Relaxed structures from a DFT study of these cases:
- interstitial I in W (Im-3m)
- a neutral W vacancy in W (Im-3m)
- I trapped at a vacancy in W (Im-3m)
- I migration by the interstitial mechanism in W (Im-3m)

They can include metastable forms, forms that only their symmetry keeps from distorting, and reference structures, such as a clean host or a free molecule. Many lattices were held, and may come from another functional. Learned potentials proposed many of the starting structures, and made any amorphous part.

A supercell (1 I and 108 W atoms), relaxed in r2SCAN:
109
Lattice="-9.5187 0 -9.5187 9.5187 -9.5187 0 -9.5187 -9.5187 0" pbc="T T T"
W -11.105 -4.76 -7.951
W -11.111 -14.271 -7.933
W -7.956 -14.256 -7.909
W -4.756 -14.264 -7.933
W -11.088 -11.117 -7.912
W -7.934 -11.103 -7.939
W -4.759 -11.106 -7.947
W -1.598 -11.107 -7.932
W -14.27 -7.944 -7.904
W -11.09 -7.926 -7.934
W -7.932 -7.933 -7.944
W -4.756 -7.933 -7.939
W -1.603 -7.907 -7.909
W -7.94 -4.776 -7.934
W -4.748 -4.781 -7.912
W -7.917 -1.596 -7.9
W -14.114 -11.273 -7.58
W -8.082 -17.293 -7.491
W -6.346 -12.688 -6.362
W -3.165 -12.697 -6.374
W -9.511 -9.52 -6.358
W -6.342 -9.521 -6.369
W -3.176 -9.519 -6.361
W -12.703 -6.354 -6.371
W -6.343 -6.355 -6.361
W -9.526 -6.34 -6.375
W -9.509 -3.163 -6.371
W -6.319 -15.819 -6.289
W -9.513 -12.681 -6.328
W -12.645 -9.503 -6.295
W -0.041 -9.544 -6.29
W 3.203 -9.548 -6.281
W -3.181 -6.353 -6.329
W -6.36 -3.222 -6.292
W -3.1 -3.246 -6.255
W -0.085 -6.262 -6.244
W -4.75 -14.289 -4.781
W -1.591 -14.272 -4.817
W -7.928 -11.108 -4.785
W -4.752 -11.112 -4.843
W -1.576 -11.111 -4.779
W -11.115 -7.926 -4.783
W -7.934 -7.93 -4.839
W -4.757 -7.936 -4.786
W -7.939 -4.748 -4.784
W -4.757 -17.454 -4.733
W -7.94 -14.267 -4.735
W -11.095 -11.111 -4.74
W 1.591 -11.108 -4.733
W -1.597 -7.926 -4.736
W 1.585 -7.93 -4.679
W -4.75 -4.77 -4.738
W -1.591 -4.753 -4.702
W -4.752 -1.593 -4.676
W -0.085 -15.78 -3.275
W -3.1 -12.765 -3.265
W -3.181 -15.871 -3.19
W -6.36 -12.741 -3.226
W 0.005 -12.681 -3.191
W 3.173 -12.688 -3.156
W -9.56 -9.544 -3.228
W -6.316 -9.548 -3.237
W -3.126 -9.503 -3.223
W 0.008 -9.52 -3.16
W 6.343 -9.519 -3.158
W 3.176 -6.354 -3.158
W -6.319 -6.3 -3.23
W 3.177 -9.521 -3.149
W -3.184 -6.354 -3.148
W -0.007 -6.34 -3.143
W -3.165 -3.178 -3.145
W 0.009 -3.163 -3.148
W -8.083 -7.774 -2.028
W -4.594 -11.274 -1.939
W -1.603 -17.426 -1.61
W -4.748 -14.3 -1.607
W -1.592 -14.271 -1.585
W 1.563 -14.255 -1.609
W -7.917 -11.115 -1.619
W -1.569 -11.117 -1.607
W 1.584 -11.103 -1.58
W 4.76 -11.106 -1.571
W -4.75 -7.944 -1.615
W -1.571 -7.926 -1.585
W 1.587 -7.933 -1.574
W 4.762 -7.933 -1.579
W -1.586 -4.759 -1.568
W 1.579 -4.776 -1.585
W -4.756 -4.745 -1.586
W -1.598 -1.589 -1.586
W -3.174 -15.86 0
W -0.019 -15.843 0
W 3.161 -15.707 0
W -3.189 -12.678 0
W -0.006 -12.689 0
W 3.164 -12.673 0
W 6.344 -12.689 0
W -5.554 -10.329 -0.001
W -3.079 -9.512 0
W 0.009 -9.523 0
W 3.173 -9.517 0
W 6.332 -9.511 0
W 9.365 -9.509 0
I -7.189 -8.674 -0.001
W -3.186 -6.356 0
W 3.179 -6.36 0
W -0.001 -6.348 0
W 3.169 -3.281 0
W 0.015 -3.164 0

A supercell (1 I and 107 W atoms), relaxed in r2SCAN:
108
Lattice="-9.5187 0 -9.5187 9.5187 -9.5187 0 -9.5187 -9.5187 0" pbc="T T T"
W -7.91 -17.423 -7.904
W -11.109 -14.267 -7.929
W -7.928 -14.267 -7.929
W -4.759 -14.279 -7.936
W -14.27 -11.109 -7.928
W -11.106 -11.105 -7.932
W -7.931 -11.105 -7.932
W -4.768 -11.109 -7.928
W -1.61 -11.134 -7.904
W -14.27 -7.929 -7.928
W -11.106 -7.933 -7.932
W -7.931 -7.933 -7.932
W -4.768 -7.929 -7.928
W -1.61 -7.905 -7.904
W -11.109 -4.772 -7.929
W -7.929 -4.772 -7.929
W -4.759 -4.76 -7.936
W -7.909 -1.615 -7.904
W -6.349 -15.868 -6.348
W -3.178 -15.861 -6.341
W -9.519 -12.69 -6.347
W -6.341 -12.696 -6.341
W -3.17 -12.69 -6.348
W -12.692 -9.519 -6.346
W -9.519 -9.519 -6.347
W -6.346 -9.519 -6.346
W -3.176 -9.519 -6.342
W 0 -9.519 -6.294
W -9.519 -6.348 -6.347
W -6.341 -6.342 -6.341
W -3.17 -6.349 -6.348
W 0 -6.342 -6.341
W -9.519 -3.178 -6.341
W -6.349 -3.171 -6.348
W -3.178 -3.177 -6.341
W -6.343 -0.001 -6.343
W -4.76 -17.455 -4.759
W -7.936 -14.279 -4.759
W -4.759 -14.279 -4.759
W -1.583 -14.278 -4.759
W -11.109 -11.109 -4.771
W -7.928 -11.109 -4.771
W -4.759 -11.102 -4.759
W -11.109 -7.93 -4.771
W -7.928 -7.929 -4.771
W -4.76 -7.936 -4.759
W -7.936 -4.76 -4.759
W -4.759 -4.76 -4.759
W -1.583 -4.76 -4.759
W -4.76 -1.583 -4.759
W -1.591 -11.109 -4.747
W 1.59 -11.109 -4.747
W -1.59 -7.929 -4.747
W 1.59 -7.93 -4.747
W -6.341 -15.861 -3.176
W -3.17 -15.868 -3.17
W -6.349 -12.69 -3.17
W -3.178 -12.696 -3.176
W 0 -12.69 -3.171
W -9.519 -9.519 -3.224
W -6.343 -9.519 -3.175
W -3.173 -9.519 -3.172
W 0 -9.519 -3.171
W 3.173 -9.519 -3.172
W -9.519 -6.342 -3.177
W -6.349 -6.349 -3.17
W -3.178 -6.342 -3.177
W 0 -6.348 -3.171
W -6.341 -3.178 -3.177
W -3.17 -3.171 -3.17
W 0 -3.178 -3.177
W -3.176 0 -3.175
W -1.609 -17.423 -1.614
W -4.759 -14.279 -1.582
W -1.59 -14.267 -1.589
W 1.59 -14.266 -1.589
W -7.909 -11.134 -1.614
W -4.751 -11.11 -1.59
W -1.588 -11.105 -1.585
W 1.587 -11.105 -1.585
W 4.751 -11.109 -1.59
W -7.91 -7.905 -1.614
W -4.751 -7.929 -1.59
W -1.588 -7.933 -1.585
W 1.587 -7.933 -1.585
W 4.751 -7.929 -1.59
W -4.76 -4.76 -1.582
W -1.591 -4.772 -1.589
W 1.59 -4.772 -1.589
W -1.61 -1.615 -1.615
W 0 -15.814 0
W -3.173 -12.692 0
W 0 -12.69 0
W 3.173 -12.692 0
W -6.299 -9.519 0
W -3.174 -9.519 0
W 0 -9.519 0
W 3.173 -9.519 0
W 6.299 -9.519 0
W -6.343 -6.343 0
W -3.173 -6.346 0
W 0 -6.348 0
W 3.173 -6.346 0
W 6.343 -6.343 0
W -3.176 -3.177 0
W 0 -3.225 0
W 3.175 -3.176 0
I -0.001 -0.002 0
